Relaxed structures: amorphous SiO2/HfO2 with an oxide layer of 75% U and 25% Nd

Each slab has the added oxide between SiO2 below and HfO2 above. Learned potentials melted, quenched and relaxed it. DFT then relaxed only its middle, for up to 12 steps.

A slab (Hf24Nd2O117Si24U6), relaxed in r2SCAN:
173
Lattice="10.5 0 0 0 10.5 0 0 0 30" pbc="T T F"
O 4.412 6.795 5.152
O 7.144 5.593 5.253
O 6.762 8.245 5.291
O 9.366 8.758 5.3
O 7.743 0.365 5.485
O 1.712 7.989 5.482
O 9.973 4.476 5.734
O 1.966 5.513 5.688
Si 6.051 6.814 5.667
Si 2.872 6.86 5.872
Si 7.913 9.271 5.88
O 7.751 3.126 6.03
Si 8.308 4.665 6.056
Si 0.274 8.526 6.12
O 5.55 1.588 6.161
Si 7.18 1.645 6.361
Si 0.908 4.649 6.593
O 0.64 10.018 6.611
O 3.124 0.401 6.712
O 1.903 3.441 7.116
Si 4.538 0.977 7.279
O 5.881 6.712 7.278
O 10.245 7.582 7.319
O 3.268 7.054 7.45
O 8.402 5.485 7.454
O 7.734 9.245 7.529
Si 1.796 0.036 7.582
O 4.245 4.676 7.654
O 7.498 1.3 7.939
O 0.429 5.288 8.026
Si 4.544 6.226 8.036
Si 3.195 3.532 8.128
Si 9.655 6.299 8.104
O 5.365 10.351 8.129
O 4.045 2.17 8.237
O 1.057 1.199 8.476
Si 6.973 10.341 8.487
O 2.264 9.379 8.627
O 2.806 3.965 9.608
O 4.773 6.502 9.608
O 9.337 6.774 9.604
O 6.835 9.925 10.043
Si 0.592 1.172 10.063
Si 2.487 9.379 10.224
O 9.533 1.138 10.364
O 4.041 9.735 10.557
O 1.519 0.041 10.787
O 7.138 6.082 10.806
O 1.046 2.523 10.881
O 1.91 7.98 10.88
Si 2.301 3.524 11.049
Si 5.595 6.546 11.008
Si 8.659 6.532 11.05
Si 5.58 9.588 11.067
O 5.694 8.062 11.562
O 1.655 4.838 11.697
O 9.408 5.211 11.713
O 6.53 3.142 11.933
O 3.514 2.959 11.973
O 8.8 7.884 11.956
Nd 8.739 2.319 12.144
O 4.879 5.579 12.077
O 5.909 0.105 12.29
Si 1.449 7.827 12.431
Si 0.318 5.05 12.57
O 0.463 9.053 12.906
O 8.778 0.063 12.982
Si 9.319 9.002 13.046
U 5.094 3.753 13.117
O 0.636 6.562 13.062
O 2.769 8.087 13.297
O 0.041 3.765 13.507
Si 5.415 0.315 13.821
O 3.898 10.355 13.86
O 5.663 1.863 14.263
O 6.485 4.389 14.35
O 8.547 2.174 14.57
O 8.934 8.743 14.587
O 1.624 0.546 14.79
O 3.652 4.05 14.8
U 2.414 9.354 14.921
O 6.321 9.953 14.887
Hf 8.33 0.133 15.126
Nd 0.431 2.652 15.539
O 3.104 7.609 15.705
Hf 7.042 3.014 15.805
O 0.913 5.209 15.965
O 10.031 0.598 16.128
O 6.062 7.354 16.09
O 0.751 8.314 16.288
Si 3.768 3.611 16.361
O 3.903 9.98 16.488
O 7.365 1.252 16.74
O 2.76 2.325 16.651
O 5.273 3.251 16.762
U 5.875 8.911 16.932
U 1.775 6.519 16.97
O 8.232 3.955 17.081
O 8.107 9.392 17.094
O 3.144 4.741 17.453
Hf 10.152 9.638 17.46
Hf 3.344 0.749 17.953
O 1.638 10.244 18.109
O 5.561 0.04 18.286
O 2.452 7.633 18.367
O 0.791 2.586 18.687
O 5.282 8.039 18.68
O 9.516 0.557 18.831
Hf 7.501 0.79 18.768
O 5.877 5.488 18.786
O 0.898 5.557 18.844
Hf 7.619 4.439 18.872
O 8.625 6.26 18.968
O 6.695 2.6 19.143
Hf 2.154 3.858 19.216
O 3.654 2.36 19.262
O 10.378 8.595 19.267
O 7.445 9.517 19.805
O 3.564 10.255 19.807
Hf 1.952 9.092 19.909
O 9.109 3.975 20.14
U 10.044 6.318 20.305
Hf 5.369 9.389 20.332
Hf 10.235 2.25 20.416
U 4.923 6.206 20.368
Hf 5.201 2.656 20.52
O 3.735 4.581 20.45
O 3.726 7.857 20.703
Hf 9.285 9.704 20.725
O 0.855 0.322 20.873
O 5.912 0.8 20.935
O 8.629 1.079 20.949
O 1.137 3.879 20.967
O 6.3 4.316 21.01
O 1.185 7.496 21.033
O 6.283 7.568 21.029
O 8.958 7.614 21.204
O 5.083 2.414 22.648
O 10.337 2.413 22.623
O 5.082 5.913 22.646
O 10.336 5.912 22.623
O 5.082 9.413 22.647
O 10.335 9.412 22.623
O 2.365 2.406 22.833
O 7.61 2.415 22.831
O 2.364 5.908 22.83
O 7.609 5.913 22.832
O 2.365 9.409 22.833
O 7.607 9.414 22.834
Hf 1.25 0.658 23.111
Hf 6.495 0.664 23.128
Hf 1.25 4.157 23.108
Hf 6.495 4.163 23.129
Hf 1.25 7.659 23.109
Hf 6.495 7.662 23.129
Hf 3.83 2.407 24.23
Hf 9.087 2.412 24.211
Hf 3.829 5.907 24.228
Hf 9.087 5.911 24.211
Hf 3.83 9.407 24.23
Hf 9.086 9.412 24.211
O 5.125 0.661 24.603
O 7.939 0.665 24.646
O 10.378 0.662 24.579
O 2.682 4.157 24.646
O 5.126 4.161 24.605
O 7.941 4.164 24.647
O 10.381 4.159 24.579
O 2.682 7.657 24.647
O 5.126 7.659 24.604
O 7.94 7.662 24.645
O 10.379 7.663 24.578
O 2.682 0.657 24.651

A slab (Hf24Nd2O117Si24U6), relaxed in r2SCAN:
173
Lattice="10.5 0 0 0 10.5 0 0 0 30" pbc="T T F"
O 4.008 6.889 5.118
O 1.86 5.415 5.244
O 0.987 2.714 5.256
O 1.375 8.033 5.302
O 0.278 0.039 5.448
O 5.607 4.732 5.488
O 6.736 7.254 5.503
Si 2.464 6.873 5.714
O 9.162 8.438 5.656
O 5.872 1.86 5.839
Si 5.41 6.345 5.812
Si 0.933 4.253 5.877
O 9.908 4.815 5.983
Si 0.179 8.973 5.955
Si 1.073 1.298 6.107
O 6.916 9.828 6.101
O 2.594 0.757 6.329
Si 6.163 3.413 6.305
O 7.766 3.491 6.324
Si 7.649 8.38 6.293
Si 6.219 0.589 6.836
Si 8.824 4.387 7.123
O 2.664 7.051 7.334
O 1.383 4.031 7.407
O 5.21 6.527 7.41
O 4.829 0.07 7.532
O 0.527 1.597 7.637
O 0.377 8.959 7.553
Si 3.307 0.58 7.784
O 5.564 3.476 7.806
O 8.032 5.595 7.803
O 7.292 1.156 7.948
O 7.77 8.082 7.904
Si 3.836 6.4 8.261
O 3.392 2.081 8.406
Si 0.557 3.048 8.386
O 9.531 3.603 8.364
O 3.46 4.846 8.384
Si 4.21 3.451 8.67
O 2.446 10.055 8.746
Si 1.038 9.308 8.983
Si 7.154 0.762 9.533
Si 7.923 5.653 9.47
Si 7.489 8.41 9.457
O 6.555 9.73 9.626
O 3.932 7.017 9.731
O 9.47 5.967 9.838
O 1.005 7.893 9.787
O 1.143 3.107 9.898
O 0.311 10.368 9.941
O 7.009 6.926 9.954
O 6.2 1.841 10.219
O 4.731 3.838 10.192
O 7.327 4.332 10.242
O 8.82 8.79 10.299
O 8.519 0.872 10.371
Si 0.177 6.748 10.56
O 1.359 5.62 10.731
Si 6.157 3.335 10.824
Si 9.507 10.182 10.875
Si 1.359 4.051 11.21
O 3.669 1.076 11.587
U 3.92 6.285 11.685
O 2.818 4.028 11.934
O 10.091 7.209 11.98
O 4.651 7.883 12.004
O 0.153 3.764 12.255
O 5.896 3.173 12.431
O 5.961 5.689 12.432
O 9.854 10.2 12.42
O 2.232 7.268 12.692
U 3.843 2.071 13.061
Si 9.482 7.075 13.456
O 9.215 5.471 13.728
O 2.039 1.521 13.771
Si 10.355 4.274 13.78
O 3.98 5.836 13.814
O 8.15 7.922 13.802
Nd 0.761 10.247 14.143
U 5.905 4.896 14.236
O 1.189 5.061 14.311
O 4.63 0.389 14.365
O 0.143 7.727 14.42
O 4.189 3.212 14.597
U 2.149 6.874 14.615
O 9.974 3.038 14.737
O 2.655 8.898 15.018
O 7.15 3.784 15.054
O 5.371 8.194 15.224
Hf 7.456 8.216 15.617
O 7.399 6.324 16.025
U 4.482 9.769 15.977
O 5.23 5.007 16.156
O 6.626 10.146 16.2
O 2.741 6.181 16.296
O 0.378 0.045 16.478
O 8.556 1.45 16.688
U 10.172 2.456 16.832
O 1.302 3.358 16.806
O 8.961 8.752 16.816
O 3.579 0.829 16.875
Nd 3.635 3.54 17.075
O 1.023 7.981 17.148
Hf 7.068 4.71 17.223
Si 10.443 9.188 17.307
O 8.913 4.008 17.45
O 6.024 2.829 17.613
Hf 6.841 1.035 17.699
O 4.55 8.005 17.903
Hf 2.699 7.293 18.078
O 5.311 10.398 18.371
O 3.284 5.373 18.564
O 6.57 5.751 18.81
O 2.626 9.319 18.91
O 10.334 2.129 18.988
O 10.354 9.439 18.957
O 2.811 2.423 19.075
Hf 3.511 0.592 19.219
O 7.82 0.636 19.404
Hf 5.287 8.716 19.723
O 7.166 8.335 19.919
O 2.139 7.217 20.114
Hf 8.721 2.248 20.441
O 7.398 3.651 20.379
Hf 8.771 9.346 20.36
Hf 1.281 2.423 20.512
Hf 3.225 5.475 20.541
Hf 1.313 9.05 20.513
O 1.974 0.481 20.681
Hf 6.574 5.354 20.684
O 4.716 10.427 20.754
O 4.896 4.328 20.925
O 4.848 7.103 20.895
O 10.073 3.559 21.021
O 2.031 4.101 21.035
O 10.082 7.931 20.952
O 9.837 0.474 21.062
O 3.327 2.166 22.608
O 8.578 2.169 22.597
O 3.327 5.665 22.608
O 8.581 5.671 22.594
O 3.323 9.173 22.609
O 8.577 9.18 22.594
O 0.609 2.17 22.8
O 5.855 2.167 22.802
O 0.61 5.668 22.796
O 5.855 5.67 22.794
O 0.606 9.172 22.801
O 5.853 9.17 22.796
Hf 4.739 0.419 23.091
Hf 9.993 0.422 23.082
Hf 4.742 3.918 23.088
Hf 9.995 3.918 23.079
Hf 4.741 7.419 23.089
Hf 9.996 7.419 23.078
Hf 2.079 2.167 24.194
Hf 7.333 2.168 24.185
Hf 2.078 5.665 24.192
Hf 7.331 5.67 24.179
Hf 2.077 9.169 24.195
Hf 7.33 9.17 24.18
O 8.628 7.422 24.547
O 0.931 0.42 24.615
O 3.375 0.418 24.57
O 6.185 0.417 24.613
O 8.626 0.422 24.557
O 0.931 3.919 24.616
O 3.375 3.915 24.564
O 6.186 3.923 24.61
O 8.626 3.921 24.55
O 0.933 7.416 24.61
O 3.376 7.417 24.565
O 6.187 7.421 24.608

A slab (Hf24Nd2O117Si24U6), relaxed in r2SCAN:
173
Lattice="10.5 0 0 0 10.5 0 0 0 30" pbc="T T F"
O 7.545 0.778 5.112
O 10.329 0.141 5.229
O 1.851 8.677 5.34
O 4.796 1.503 5.456
O 2.276 0.732 5.606
O 6.737 3.185 5.624
O 2.401 5.958 5.558
Si 8.825 0.057 5.841
O 4.416 7.71 5.841
O 8.548 8.969 5.836
Si 6.364 1.635 5.869
Si 1.202 10.078 5.934
O 6.147 5.694 6.036
Si 2.773 7.508 5.994
O 2.776 3.269 6.116
Si 3.366 1.736 6.223
Si 2.027 4.667 6.526
O 0.393 4.509 6.572
Si 6.69 4.343 6.737
O 9.346 6.672 6.777
Si 5.548 6.995 6.798
Si 8.456 7.984 7.102
O 8.212 4.478 7.28
O 6.854 7.806 7.31
O 8.913 0.657 7.373
Si 9.656 5.201 7.388
O 6.475 1.238 7.452
O 0.888 9.844 7.524
O 2.497 7.604 7.593
O 3.584 1.217 7.739
O 5.593 3.934 7.879
O 2.55 5.073 8.014
O 4.798 6.534 8.158
Si 7.773 1.135 8.435
O 9.142 8.653 8.406
Si 3.217 6.475 8.504
Si 0.05 9.358 8.826
O 10.115 5.268 8.935
O 8.238 2.504 9.107
Si 3.972 1.008 9.305
Si 5.411 3.612 9.462
O 7.385 0.076 9.579
O 10.19 0.218 9.698
O 5.191 2.026 9.669
O 4.443 9.993 9.757
O 2.859 6.589 10.05
O 4.13 4.301 10.171
O 0.631 8.665 10.204
O 2.776 1.447 10.335
O 6.695 4.055 10.346
Si 10.449 4.921 10.482
Si 8.001 3.089 10.61
O 1.498 4.42 10.718
Si 2.93 5.154 10.816
O 9.437 3.752 10.988
Si 7.542 0.224 11.185
Si 10.431 9.93 11.175
Si 4.727 9.546 11.329
O 10.252 6.147 11.514
O 7.596 1.829 11.559
O 4.643 7.966 11.729
O 8.864 9.981 11.729
O 6.182 10.086 11.806
Si 2.468 0.936 11.858
O 0.954 0.439 11.965
O 3.535 10.246 12.158
O 3.404 5.601 12.306
O 7.578 4.499 12.689
O 0.197 8.701 12.654
Si 4.15 6.978 12.931
O 2.752 2.037 13.05
U 0.61 7.028 13.274
O 9.511 2.6 13.716
Nd 5.577 4.174 13.676
O 1.024 5.329 13.808
O 5.276 6.345 13.849
O 2.927 7.691 13.786
U 9.126 4.338 13.939
O 9.245 6.382 14.325
Si 2.84 1.746 14.682
O 3.188 0.173 14.914
O 7.258 3.784 15.107
O 4.022 2.792 15.217
O 0.815 8.119 15.286
O 1.493 2.098 15.505
U 2.727 8.732 15.781
O 9.765 4.161 16.004
O 4.516 8.178 16.215
O 7.201 7.534 16.293
Nd 9.51 7.558 16.774
O 9.613 10.033 16.843
Hf 0.523 2.969 16.979
Hf 7.722 3.688 17.041
O 5.628 4.923 16.977
Hf 4.342 3.367 17.203
O 2.263 4.125 17.216
O 2.3 6.808 17.297
O 2.304 9.864 17.266
O 9.067 2.132 17.363
O 6.026 2.207 17.375
O 8.376 5.585 17.55
U 5.966 7.1 17.63
O 6.154 9.046 18.224
O 3.733 1.778 18.482
U 9.358 0.27 18.561
Hf 5.529 0.555 18.608
O 0.814 1.633 18.569
O 8.676 8.689 18.737
U 2.161 5.585 18.813
O 0.248 4.168 18.886
O 0.141 6.708 18.859
O 3.947 4.367 19.026
O 4.422 7.006 18.979
O 7.637 3.752 19.131
O 0.613 9.579 19.158
Hf 2.25 0.282 19.288
O 7.425 0.732 19.259
O 4.004 9.825 19.27
Hf 8.92 5.438 19.528
O 7.081 6.613 19.546
O 5.486 1.534 20.4
O 9.389 1.597 20.362
O 2.213 6.961 20.382
Hf 0.498 2.848 20.495
Hf 4.001 2.978 20.537
Hf 0.345 8.09 20.517
Hf 3.949 8.29 20.534
Hf 7.648 8.287 20.503
Hf 7.36 2.507 20.604
O 2.255 1.695 20.738
O 2.157 4.247 20.847
O 9.2 6.902 20.923
O 5.792 9.031 21.036
O 2.242 9.395 21.018
O 5.76 3.912 21.096
O 9.294 4.083 21.063
O 9.284 9.448 21.062
O 0.499 2.926 22.672
O 4.001 2.925 22.669
O 7.503 2.927 22.667
O 0.492 8.177 22.664
O 4.002 8.175 22.664
O 7.512 8.177 22.664
O 0.5 0.204 22.858
O 4.001 0.201 22.86
O 7.503 0.204 22.855
O 0.498 5.451 22.86
O 3.999 5.45 22.861
O 7.5 5.453 22.856
Hf 2.248 9.59 23.147
Hf 5.753 9.588 23.146
Hf 9.251 9.585 23.149
Hf 2.247 4.336 23.154
Hf 5.75 4.337 23.151
Hf 9.248 4.335 23.152
Hf 7.503 1.671 24.249
Hf 0.497 6.924 24.248
Hf 4 6.923 24.247
Hf 7.502 6.923 24.247
Hf 0.5 1.67 24.253
Hf 4.001 1.672 24.251
O 2.25 2.966 24.627
O 5.752 2.965 24.622
O 9.246 2.963 24.625
O 2.246 8.216 24.615
O 5.753 8.215 24.616
O 9.251 8.214 24.627
O 2.25 0.524 24.675
O 5.752 0.523 24.674
O 9.25 0.52 24.677
O 2.248 5.776 24.676
O 5.75 5.775 24.674
O 9.247 5.771 24.676

A slab (Hf24Nd2O117Si24U6), relaxed in r2SCAN:
173
Lattice="10.5 0 0 0 10.5 0 0 0 30" pbc="T T F"
O 6.318 6.711 5.139
O 3.939 5.173 5.162
O 8.316 8.392 5.317
O 1.421 1.264 5.393
O 9.181 1.003 5.459
O 1.202 4.577 5.457
O 3.978 0.631 5.594
O 5.67 9.144 5.625
O 0.269 9.429 5.593
O 8.992 4.563 5.655
O 10.44 6.802 5.665
O 6.534 1.057 5.818
Si 5.37 5.598 5.83
Si 6.825 8.054 5.9
Si 0.126 0.5 5.976
O 6.305 4.277 5.987
Si 2.709 4.539 6.05
Si 9.786 8.22 6.024
Si 10.389 5.257 6.138
Si 5.329 0.082 6.268
Si 2.78 1.459 6.262
O 3.137 3.019 6.347
Si 7.97 1.132 6.54
Si 7.769 4.099 6.645
O 8.038 2.604 7.175
O 4.993 6.322 7.231
O 2.613 5.385 7.434
O 7.034 8.044 7.529
O 0.086 0.824 7.589
O 9.595 8.329 7.639
O 8.042 10.459 7.652
O 2.591 0.856 7.763
O 10.423 5.112 7.772
O 5.168 0.045 7.891
O 7.86 4.992 7.995
Si 8.206 8.943 8.218
Si 3.793 6.082 8.274
Si 1.27 0.757 8.69
O 3.06 7.423 8.805
Si 9.235 4.966 8.864
O 1.512 9.713 9.236
Si 4.929 0.823 9.315
O 5.264 2.441 9.316
O 4.338 5.045 9.397
O 9.414 3.605 9.717
Si 2.258 8.403 9.845
O 8.154 9.022 9.8
O 9.369 6.213 9.865
O 1.217 1.739 9.971
O 3.512 0.8 10.093
Si 4.652 3.697 10.21
O 5.725 10.359 10.357
O 1.006 7.683 10.565
O 3.535 8.698 10.849
Si 2.544 1.772 10.96
O 3.27 3.234 10.966
Si 10.19 6.88 11.106
O 8.97 1.541 11.334
Si 9.479 3.095 11.251
O 5.738 4.104 11.342
Si 7.78 8.686 11.331
Si 4.981 9.256 11.325
O 6.215 8.162 11.47
O 8.993 7.75 11.838
O 0.373 3.133 12.002
O 8.303 3.954 12.08
O 0.263 5.887 12.178
O 7.794 9.967 12.321
Si 6.775 3.575 12.444
O 2.568 1.146 12.474
O 6.697 1.924 12.546
Si 8.088 1.008 12.565
O 4.614 9.904 12.772
Nd 1.056 4.466 13.562
O 3.353 5.157 13.837
O 6.357 3.977 13.972
O 8.587 1.37 14.1
U 3.515 0.397 14.242
O 1.66 2.164 14.579
O 8.595 8.913 14.648
O 6.052 0.359 14.655
O 4.375 2.205 14.747
O 0.821 9.983 14.832
O 0.027 6.171 15.004
U 6.778 1.978 15.271
U 4.473 4.727 15.265
O 4.027 9.434 15.297
O 5.245 6.599 15.543
U 10.045 8.351 15.618
Nd 6.354 8.574 15.809
U 0.584 1.401 15.881
O 0.005 3.528 15.944
O 7.859 3.086 16.265
O 2.521 0.657 16.511
O 2.5 4.502 16.52
O 5.418 3.887 16.593
O 7.344 0.309 16.713
Hf 0.518 5.276 16.692
O 8.342 7.502 16.69
O 0.794 7.608 16.829
O 9.934 0.202 16.869
O 1.481 2.223 18.242
O 9.553 5.367 18.24
O 6.787 8.941 18.291
O 4.119 9.079 18.372
U 8.111 0.351 18.533
O 6.828 2.121 18.451
O 4.043 2.155 18.477
O 9.323 2.186 18.483
O 6.96 5.582 18.458
O 1.574 5.731 18.473
O 4.072 5.715 18.518
Hf 2.775 0.424 18.571
Hf 2.854 3.896 18.617
O 9.319 9.056 18.643
O 1.67 9.167 18.559
Hf 7.987 3.834 18.722
Hf 8.029 7.303 18.726
Hf 2.786 7.442 18.848
Hf 0.244 2.207 19.947
Hf 5.4 9.093 19.926
Hf 5.388 2.106 19.968
Hf 0.199 5.619 20.015
Hf 5.472 5.596 19.96
Hf 0.296 9.178 20.018
O 6.596 0.299 20.082
O 1.334 0.496 20.141
O 1.39 3.894 20.144
O 6.583 3.837 20.206
O 6.538 7.369 20.199
O 1.331 7.388 20.299
O 4.06 0.353 20.366
O 9.287 0.415 20.37
O 4.07 3.879 20.387
O 9.28 3.922 20.397
O 9.282 7.195 20.373
O 4.014 7.439 20.448
O 5.189 2.116 22.09
O 10.438 2.115 22.088
O 5.189 5.621 22.09
O 10.439 5.625 22.086
O 5.189 9.122 22.09
O 10.44 9.122 22.087
O 2.661 2.125 22.284
O 7.911 2.126 22.284
O 2.662 5.625 22.285
O 7.91 5.625 22.282
O 2.661 9.124 22.283
O 7.913 9.123 22.283
Hf 3.777 0.375 22.573
Hf 9.027 0.375 22.571
Hf 3.776 3.875 22.577
Hf 9.024 3.876 22.573
Hf 3.776 7.376 22.574
Hf 9.027 7.375 22.571
Hf 1.191 2.122 23.673
Hf 6.441 2.122 23.674
Hf 1.19 5.624 23.672
Hf 6.441 5.624 23.675
Hf 1.191 9.123 23.672
Hf 6.443 9.123 23.674
O 5.149 0.375 24.046
O 10.397 0.374 24.044
O 5.148 3.874 24.048
O 10.398 3.876 24.042
O 5.148 7.378 24.046
O 10.397 7.376 24.044
O 2.338 0.374 24.097
O 7.589 0.373 24.097
O 2.338 3.874 24.1
O 7.589 3.876 24.1
O 2.338 7.374 24.098
O 7.59 7.372 24.099

A slab (Hf24Nd2O117Si24U6), relaxed in r2SCAN:
173
Lattice="10.5 0 0 0 10.5 0 0 0 31" pbc="T T F"
O 1.486 5.811 5.482
O 2.027 2.975 5.737
O 1.448 0.438 5.775
O 0.643 8.482 5.838
O 9.312 0.175 6.156
O 3.98 1.221 6.153
O 10.128 4.132 6.234
Si 1.259 4.335 6.195
O 6.756 0.891 6.318
Si 1.515 7.2 6.391
O 5.111 9.277 6.399
Si 0.287 9.986 6.397
Si 2.407 1.551 6.471
O 3.102 7.544 6.604
Si 5.26 0.381 6.724
Si 8.188 0.898 7.13
Si 4.492 8.036 7.282
O 7.865 5.227 7.411
O 8.543 2.497 7.457
Si 9.067 4.085 7.49
O 5.612 6.841 7.478
O 1.867 4.511 7.698
O 0.76 6.857 7.797
O 0.387 9.993 8.021
O 2.063 1.444 8.101
O 5.217 0.581 8.324
Si 6.961 6.324 8.277
O 8.077 10.421 8.476
Si 0.943 5.465 8.618
O 10.018 4.666 8.741
O 7.754 7.709 8.709
O 4.125 8.691 8.739
Si 0.948 0.635 9.022
Si 4.861 9.972 9.432
O 10.236 1.693 9.47
Si 7.729 9.156 9.456
O 6.656 5.564 9.664
O 6.246 9.401 10.025
O 8.239 3.477 10.109
O 1.491 5.598 10.096
O 1.432 0.002 10.395
Si 9.194 2.263 10.565
O 4.072 10.43 10.746
Si 7.373 4.676 10.821
O 2.711 7.781 10.901
O 8.569 9.204 10.897
O 8.067 1.211 11.09
O 3.905 5.456 11.181
Si 2.475 6.223 11.208
O 6.111 4.017 11.625
O 8.349 5.455 11.815
O 10.085 2.667 11.936
U 2.63 9.598 11.933
Si 8.239 10.377 11.983
Si 4.771 4.634 12.265
O 1.721 5.987 12.613
O 3.788 3.457 12.825
O 1.226 9.097 12.938
O 9.441 0.297 13.016
O 3.097 0.854 12.99
O 6.97 10.145 13.005
Nd 10.032 5.185 13.213
Si 9.985 1.783 13.333
O 5.127 5.604 13.524
Si 3.888 2.072 13.633
O 3.858 8.284 13.593
O 5.466 1.749 13.744
Si 6.339 0.498 14.24
O 0.822 1.636 14.188
O 9.042 2.826 14.207
O 1.388 4.176 14.504
O 0.272 6.999 14.646
Nd 2.584 6.186 14.747
O 8.329 6.069 15.025
Si 4.624 8.569 14.955
O 3.168 2.212 15.141
O 5.231 10.107 15.086
Si 1.565 2.725 15.161
O 7.465 1.073 15.256
O 6.859 3.71 15.281
Hf 6.128 5.519 15.255
Si 7.999 2.615 15.497
O 5.805 7.579 15.488
O 4.252 4.8 15.851
O 3.543 8.223 16.166
U 9.617 7.029 16.255
O 0.973 2.666 16.64
O 0.253 5.419 16.727
O 8.727 2.851 16.897
O 5.524 2.053 17.148
O 0.358 8.312 17.178
U 4.192 0.824 17.32
O 8.123 8.8 17.283
O 5.894 5.824 17.422
O 2.523 10.391 17.575
O 8.47 5.919 17.741
Hf 4.724 7.528 17.719
Hf 10.284 3.702 17.843
Hf 4.368 4.319 17.809
O 5.366 9.585 17.862
O 3.163 2.613 17.971
O 3.271 5.998 17.985
Hf 0.98 9.569 18.68
U 7.656 9.453 18.989
O 6.285 7.546 19.234
O 9.721 10.369 19.154
O 5.879 4.199 19.325
O 0.851 4.902 19.321
O 6.983 0.716 19.43
O 0.329 2.407 19.353
U 7.521 5.745 19.451
O 4.16 0.972 19.562
O 8.809 4.21 19.572
O 3.815 7.773 19.609
O 8.75 7.678 19.702
O 1.133 7.964 19.827
O 3.374 4.231 19.902
Hf 2.416 2.24 19.99
Hf 2.368 6.155 19.977
O 1.598 0.318 20.247
O 6.61 9.349 20.993
U 5.474 0.759 21.15
Hf 10.291 0.973 21.056
Hf 10.385 4.195 21.088
Hf 5.156 7.782 21.093
Hf 4.993 4.222 21.153
O 6.358 5.906 21.182
Hf 10.166 7.589 21.206
O 6.327 2.455 21.386
O 1.067 6.02 21.526
O 3.875 2.412 21.62
O 9.148 2.513 21.642
O 1.245 2.684 21.572
O 9.029 5.917 21.57
O 3.866 6.074 21.59
O 4.196 9.604 21.626
O 9.493 9.556 21.631
O 5.062 0.768 23.289
O 10.309 0.778 23.277
O 5.066 4.271 23.287
O 10.31 4.275 23.28
O 5.066 7.763 23.292
O 10.313 7.772 23.281
O 2.535 0.764 23.473
O 7.781 0.778 23.481
O 2.535 4.263 23.475
O 7.783 4.28 23.486
O 2.539 7.762 23.48
O 7.784 7.775 23.484
Hf 3.651 2.515 23.766
Hf 8.897 2.528 23.765
Hf 3.654 6.011 23.77
Hf 8.899 6.027 23.77
Hf 3.652 9.514 23.771
Hf 8.896 9.527 23.764
Hf 1.062 0.766 24.861
Hf 6.313 0.773 24.874
Hf 1.063 4.264 24.864
Hf 6.312 4.274 24.876
Hf 1.064 7.764 24.865
Hf 6.315 7.771 24.879
O 5.019 2.523 25.243
O 10.269 2.523 25.237
O 10.267 6.022 25.243
O 10.266 9.527 25.235
O 2.211 2.512 25.288
O 7.462 2.525 25.296
O 2.208 6.011 25.289
O 5.016 6.015 25.252
O 7.461 6.027 25.302
O 2.207 9.513 25.288
O 5.016 9.521 25.25
O 7.458 9.525 25.294
